Relaxed structures from a DFT study of I on Te's site at the coherent twin boundary on (111) in CdTe (F-43m)

They can include metastable forms and reference structures, such as a clean host or a free molecule. Learned potentials proposed many of the starting structures, and made any amorphous part.

A guest at one site (Cd120ITe119, charge +1), relaxed in r2SCAN:
240
Lattice="13.9106 -8.0313 0 0 16.0625 0 0 0 37.8799" pbc="T T T"
Te 6.947 -4.01 2.825
Te 11.564 -4.012 2.81
I 0.001 0.001 2.829
Te 4.654 0.024 2.81
Te 9.274 0.001 2.82
Te 2.348 4.019 2.81
Te 6.964 4.021 2.825
Te 11.605 3.99 2.81
Te 0.001 8.022 2.825
Te 4.638 8.032 2.82
Te 9.257 8.055 2.81
Te 2.307 12.021 2.81
Cd 9.251 -5.34 3.808
Cd 6.967 -1.337 3.785
Cd 11.586 -1.329 3.785
Cd 4.661 2.691 3.808
Cd 9.269 2.668 3.785
Cd 2.326 6.702 3.785
Cd 6.945 6.694 3.785
Cd 0.001 10.682 3.808
Cd 4.642 10.699 3.785
Cd 2.53 -1.46 3.867
Cd 0 2.922 3.868
Cd 11.383 6.572 3.867
Te 9.259 -5.345 6.629
Te 2.308 -1.332 6.649
Te 6.95 -1.334 6.616
Te 11.592 -1.345 6.617
Te 0.001 2.665 6.649
Te 4.653 2.687 6.629
Te 9.281 2.68 6.617
Te 2.32 6.686 6.616
Te 6.962 6.698 6.617
Te 11.604 6.699 6.648
Te 0.001 10.691 6.629
Te 4.631 10.712 6.617
Cd 11.562 -6.675 7.597
Cd 4.646 -2.681 7.593
Cd 9.268 -2.664 7.588
Cd 6.97 1.338 7.588
Cd 11.585 1.327 7.588
Cd 2.35 1.357 7.596
Cd 9.266 5.35 7.593
Cd 0.001 5.364 7.593
Cd 4.644 5.367 7.588
Cd 2.327 9.358 7.588
Cd 6.942 9.37 7.588
Cd 0 13.35 7.597
Te 11.592 -6.692 10.424
Te 4.638 -2.677 10.422
Te 9.273 -2.675 10.42
Te 2.319 1.339 10.424
Te 6.957 1.339 10.42
Te 11.592 1.338 10.419
Te 0 5.356 10.422
Te 4.638 5.356 10.42
Te 9.273 5.354 10.422
Te 2.32 9.369 10.419
Te 6.954 9.37 10.42
Te 0 13.385 10.424
Cd 9.27 -5.352 11.375
Cd 2.321 -1.34 11.378
Cd 6.957 -1.337 11.377
Cd 11.591 -1.338 11.377
Cd 0 2.681 11.378
Cd 4.641 2.68 11.375
Cd 9.274 2.676 11.377
Cd 2.32 6.694 11.377
Cd 6.954 6.694 11.377
Cd 11.59 6.692 11.378
Cd 0 10.704 11.375
Cd 4.637 10.707 11.377
Te 9.274 -5.354 14.204
Te 2.319 -1.338 14.205
Te 6.955 -1.338 14.206
Te 11.592 -1.338 14.206
Te 0 2.677 14.205
Te 4.637 2.678 14.204
Te 9.274 2.677 14.206
Te 2.319 6.693 14.206
Te 6.956 6.693 14.206
Te 11.592 6.693 14.206
Te 0 10.708 14.204
Te 4.637 10.709 14.206
Cd 6.955 -4.015 15.156
Cd 11.592 -4.015 15.155
Cd 0 0 15.155
Cd 4.638 0.001 15.155
Cd 9.274 0 15.156
Cd 2.319 4.016 15.155
Cd 6.955 4.016 15.156
Cd 11.593 4.015 15.155
Cd 0 8.032 15.156
Cd 4.637 8.032 15.156
Cd 9.273 8.032 15.155
Cd 2.318 12.046 15.155
Te 6.955 -4.016 17.989
Te 11.592 -4.016 17.989
Te 0 0 17.989
Te 4.637 0 17.989
Te 9.274 0 17.989
Te 2.319 4.016 17.988
Te 6.955 4.016 17.989
Te 11.593 4.016 17.988
Te 0 8.031 17.989
Te 4.637 8.031 17.989
Te 9.274 8.032 17.989
Te 2.318 12.047 17.988
Cd 11.592 -6.693 18.935
Cd 4.637 -2.677 18.934
Cd 9.274 -2.677 18.935
Cd 2.319 1.339 18.935
Cd 6.955 1.339 18.935
Cd 11.592 1.339 18.935
Cd 0 5.354 18.934
Cd 4.637 5.354 18.935
Cd 9.274 5.354 18.934
Cd 2.319 9.37 18.935
Cd 6.955 9.37 18.935
Cd 0 13.386 18.935
Te 11.592 -6.693 21.772
Te 4.637 -2.677 21.771
Te 9.274 -2.677 21.772
Te 2.319 1.339 21.772
Te 6.955 1.339 21.772
Te 11.592 1.338 21.772
Te 0 5.354 21.771
Te 4.637 5.354 21.772
Te 9.274 5.354 21.771
Te 2.318 9.37 21.772
Te 6.955 9.37 21.772
Te 0 13.386 21.772
Cd 9.274 -5.354 22.713
Cd 2.318 -1.338 22.713
Cd 6.955 -1.339 22.713
Cd 11.592 -1.339 22.713
Cd 0 2.677 22.713
Cd 4.637 2.677 22.713
Cd 9.274 2.677 22.713
Cd 2.318 6.692 22.713
Cd 6.956 6.693 22.713
Cd 11.592 6.693 22.713
Cd 0 10.708 22.713
Cd 4.637 10.709 22.713
Te 9.274 -5.355 25.554
Te 2.318 -1.338 25.554
Te 6.955 -1.339 25.554
Te 11.593 -1.339 25.554
Te 0 2.676 25.554
Te 4.637 2.677 25.554
Te 9.274 2.678 25.554
Te 2.318 6.692 25.554
Te 6.956 6.693 25.554
Te 11.593 6.693 25.554
Te 0 10.709 25.554
Te 4.636 10.709 25.554
Cd 6.955 -4.016 26.495
Cd 11.593 -4.016 26.496
Cd 0 0 26.497
Cd 4.636 0 26.496
Cd 9.274 0 26.493
Cd 2.318 4.015 26.496
Cd 6.955 4.015 26.495
Cd 11.592 4.016 26.497
Cd 0 8.031 26.495
Cd 4.637 8.031 26.493
Cd 9.274 8.031 26.497
Cd 2.318 12.047 26.496
Te 6.956 -4.016 29.345
Te 11.594 -4.016 29.347
Te 0 0 29.348
Te 4.636 -0.001 29.347
Te 9.274 0 29.343
Te 2.318 4.015 29.347
Te 6.955 4.015 29.345
Te 11.592 4.017 29.347
Te 0 8.032 29.345
Te 4.637 8.031 29.343
Te 9.275 8.03 29.347
Te 2.319 12.048 29.347
Cd 9.274 -5.354 30.278
Cd 2.318 -1.338 30.283
Cd 6.957 -1.338 30.278
Cd 11.592 -1.338 30.278
Cd 0 2.676 30.283
Cd 4.637 2.677 30.278
Cd 9.274 2.676 30.278
Cd 2.319 6.694 30.278
Cd 6.955 6.693 30.278
Cd 11.593 6.693 30.283
Cd 0 10.709 30.278
Cd 4.638 10.707 30.278
Te 9.271 -5.352 33.127
Te 2.318 -1.338 33.134
Te 6.958 -1.337 33.125
Te 11.591 -1.337 33.126
Te 0 2.676 33.134
Te 4.641 2.679 33.127
Te 9.274 2.675 33.126
Te 2.321 6.694 33.125
Te 6.954 6.694 33.126
Te 11.593 6.693 33.134
Te 0 10.704 33.127
Te 4.637 10.706 33.126
Cd 11.586 -6.689 34.054
Cd 4.642 -2.679 34.05
Cd 9.274 -2.675 34.061
Cd 2.325 1.342 34.053
Cd 6.957 1.338 34.061
Cd 11.591 1.338 34.061
Cd 0 5.359 34.05
Cd 4.637 5.356 34.061
Cd 9.27 5.352 34.05
Cd 2.32 9.369 34.061
Cd 6.954 9.369 34.061
Cd 0 13.378 34.054
Te 11.564 -6.676 36.918
Te 4.653 -2.686 36.903
Te 9.273 -2.674 36.911
Te 6.958 1.338 36.911
Te 11.591 1.336 36.911
Te 2.347 1.355 36.918
Te 9.259 5.345 36.903
Te 0.001 5.373 36.903
Te 4.638 5.357 36.911
Te 2.32 9.368 36.911
Te 6.953 9.37 36.911
Te 0 13.352 36.918
Cd 0 0 37.603
Cd 11.602 -3.985 37.841
Cd 4.659 -0.023 37.841
Cd 2.31 4.046 37.841
Cd 11.562 4.008 37.841
Cd 9.252 8.008 37.841
Cd 2.349 12.04 37.841
Cd 6.968 -4.023 37.863
Cd 9.274 0 37.857
Cd 6.943 4.008 37.863
Cd 0 8.046 37.864
Cd 4.637 8.031 37.857

A guest at one site (Cd120ITe119, charge +1), relaxed in r2SCAN:
240
Lattice="13.9106 -8.0313 0 0 16.0625 0 0 0 37.8799" pbc="T T T"
Te 6.957 -4.016 2.828
Te 11.593 -4.016 2.829
Te 0 0 2.829
Te 4.636 0 2.829
Te 9.274 0 2.827
Te 2.318 4.015 2.829
Te 6.954 4.015 2.828
Te 11.593 4.016 2.829
Te 0 8.033 2.828
Te 4.637 8.031 2.827
Te 9.274 8.031 2.829
Te 2.318 12.048 2.829
Cd 9.275 -5.354 3.767
Cd 2.318 -1.338 3.767
Cd 6.956 -1.339 3.764
Cd 11.593 -1.338 3.764
Cd 0 2.677 3.767
Cd 4.636 2.677 3.767
Cd 9.274 2.677 3.764
Cd 2.318 6.693 3.764
Cd 6.955 6.693 3.763
Cd 11.593 6.693 3.767
Cd 0 10.709 3.767
Cd 4.637 10.709 3.764
Te 9.275 -5.355 6.612
Te 2.318 -1.338 6.613
Te 6.955 -1.339 6.608
Te 11.593 -1.338 6.608
Te 0 2.677 6.613
Te 4.636 2.677 6.612
Te 9.274 2.678 6.608
Te 2.318 6.693 6.608
Te 6.956 6.693 6.608
Te 11.593 6.693 6.613
Te 0 10.71 6.612
Te 4.637 10.709 6.608
Cd 4.638 -2.677 7.546
Cd 9.274 -2.676 7.546
Cd 6.956 1.338 7.546
Cd 11.592 1.338 7.546
Cd 0 5.355 7.546
Cd 4.637 5.355 7.546
Cd 9.274 5.354 7.546
Cd 2.32 9.37 7.546
Cd 6.955 9.37 7.546
Cd 11.593 -6.693 7.552
Cd 2.318 1.338 7.552
Cd 0 13.386 7.551
Te 11.593 -6.693 10.409
Te 4.641 -2.679 10.402
Te 9.274 -2.675 10.4
Te 2.318 1.338 10.409
Te 6.957 1.337 10.4
Te 11.59 1.338 10.4
Te 0 5.359 10.402
Te 4.637 5.356 10.4
Te 9.27 5.352 10.402
Te 2.321 9.369 10.4
Te 6.954 9.369 10.4
Te 0 13.386 10.409
Cd 9.269 -5.352 11.325
Cd 2.325 -1.343 11.328
Cd 6.957 -1.338 11.336
Cd 11.591 -1.338 11.336
Cd 0 2.685 11.328
Cd 4.641 2.679 11.325
Cd 9.274 2.675 11.336
Cd 2.32 6.694 11.336
Cd 6.954 6.694 11.336
Cd 11.586 6.689 11.328
Cd 0 10.703 11.325
Cd 4.637 10.706 11.336
Te 9.258 -5.345 14.177
Te 2.347 -1.355 14.192
Te 6.958 -1.338 14.185
Te 11.591 -1.336 14.185
Te 0 2.71 14.192
Te 4.653 2.686 14.177
Te 9.273 2.675 14.185
Te 2.32 6.695 14.185
Te 6.953 6.693 14.185
Te 11.563 6.676 14.191
Te 0 10.69 14.177
Te 4.638 10.706 14.186
Cd 0 0 14.876
Cd 6.943 -4.008 15.137
Cd 11.562 -4.009 15.115
Cd 4.658 0.023 15.115
Cd 9.274 0 15.131
Cd 2.349 4.023 15.115
Cd 6.968 4.023 15.137
Cd 11.602 3.986 15.115
Cd 0 8.017 15.137
Cd 4.637 8.031 15.131
Cd 9.252 8.054 15.115
Cd 2.309 12.017 15.115
Te 6.964 -4.021 17.979
Te 11.604 -3.989 17.964
I 0 0 17.982
Te 4.654 -0.023 17.964
Te 9.274 0 17.974
Te 2.307 4.042 17.964
Te 6.947 4.011 17.979
Te 11.563 4.013 17.964
Te 0 8.041 17.979
Te 4.637 8.031 17.974
Te 9.257 8.008 17.964
Te 2.347 12.044 17.964
Cd 9.269 -2.667 18.939
Cd 6.967 1.338 18.939
Cd 11.586 1.329 18.939
Cd 4.642 5.364 18.939
Cd 2.325 9.36 18.939
Cd 6.944 9.369 18.939
Cd 11.382 -6.571 19.02
Cd 4.66 -2.691 18.962
Cd 2.529 1.46 19.021
Cd 9.25 5.341 18.962
Cd 0 5.381 18.962
Cd 0 13.142 19.021
Te 11.603 -6.699 21.803
Te 4.653 -2.687 21.783
Te 9.281 -2.68 21.771
Te 2.307 1.332 21.803
Te 6.949 1.334 21.771
Te 11.591 1.346 21.771
Te 9.258 5.345 21.783
Te 0 5.373 21.783
Te 4.63 5.351 21.771
Te 2.32 9.377 21.771
Te 6.961 9.365 21.771
Te 0 13.398 21.803
Cd 9.265 -5.349 22.743
Cd 2.35 -1.357 22.745
Cd 6.97 -1.338 22.738
Cd 11.584 -1.326 22.738
Cd -0.001 2.713 22.746
Cd 4.645 2.682 22.743
Cd 9.267 2.664 22.738
Cd 2.326 6.705 22.738
Cd 6.941 6.693 22.738
Cd 11.561 6.675 22.745
Cd 0 10.698 22.743
Cd 4.644 10.695 22.738
Te 9.275 -5.355 25.567
Te 2.32 -1.339 25.568
Te 6.958 -1.339 25.564
Te 11.591 -1.336 25.564
Te 0 2.679 25.568
Te 4.635 2.676 25.567
Te 9.271 2.675 25.564
Te 2.319 6.696 25.564
Te 6.952 6.692 25.564
Te 11.591 6.692 25.568
Te 0 10.71 25.567
Te 4.639 10.706 25.564
Cd 6.955 -4.016 26.524
Cd 11.591 -4.011 26.525
Cd 0 0 26.523
Cd 4.642 -0.001 26.525
Cd 9.274 0 26.528
Cd 2.32 4.02 26.525
Cd 6.955 4.016 26.524
Cd 11.589 4.012 26.525
Cd 0 8.031 26.524
Cd 4.637 8.031 26.528
Cd 9.269 8.03 26.525
Cd 2.322 12.043 26.525
Te 6.955 -4.016 29.359
Te 11.592 -4.015 29.359
Te 0 0 29.357
Te 4.637 0 29.359
Te 9.274 0 29.362
Te 2.318 4.016 29.359
Te 6.955 4.016 29.359
Te 11.592 4.015 29.359
Te 0 8.031 29.359
Te 4.637 8.031 29.362
Te 9.273 8.031 29.359
Te 2.319 12.047 29.359
Cd 9.274 -5.354 30.309
Cd 2.319 -1.339 30.309
Cd 6.955 -1.339 30.311
Cd 11.593 -1.338 30.311
Cd 0 2.677 30.309
Cd 4.637 2.677 30.309
Cd 9.273 2.678 30.311
Cd 2.318 6.693 30.311
Cd 6.956 6.692 30.311
Cd 11.592 6.693 30.309
Cd 0 10.708 30.31
Cd 4.637 10.709 30.311
Te 9.274 -5.354 33.142
Te 2.318 -1.338 33.142
Te 6.955 -1.339 33.143
Te 11.592 -1.339 33.143
Te 0 2.677 33.142
Te 4.637 2.677 33.142
Te 9.274 2.677 33.143
Te 2.318 6.693 33.143
Te 6.956 6.693 33.143
Te 11.592 6.693 33.142
Te 0 10.709 33.142
Te 4.637 10.709 33.143
Cd 11.592 -6.693 34.088
Cd 4.637 -2.677 34.089
Cd 9.274 -2.677 34.088
Cd 2.318 1.339 34.088
Cd 6.955 1.339 34.088
Cd 11.592 1.339 34.088
Cd 0 5.354 34.089
Cd 4.637 5.354 34.088
Cd 9.274 5.354 34.089
Cd 2.318 9.37 34.088
Cd 6.956 9.37 34.088
Cd 0 13.386 34.088
Te 11.592 -6.693 36.925
Te 4.637 -2.677 36.926
Te 9.274 -2.677 36.925
Te 2.318 1.338 36.925
Te 6.955 1.338 36.925
Te 11.592 1.339 36.925
Te 0 5.354 36.926
Te 4.637 5.354 36.925
Te 9.274 5.354 36.926
Te 2.318 9.37 36.925
Te 6.956 9.37 36.925
Te 0 13.386 36.925
Cd 6.956 -4.016 37.867
Cd 11.592 -4.016 37.867
Cd 0 0 37.868
Cd 4.637 0 37.867
Cd 9.274 0 37.866
Cd 2.318 4.015 37.867
Cd 6.955 4.016 37.867
Cd 11.593 4.016 37.867
Cd 0 8.032 37.867
Cd 4.637 8.031 37.866
Cd 9.274 8.031 37.867
Cd 2.318 12.047 37.867
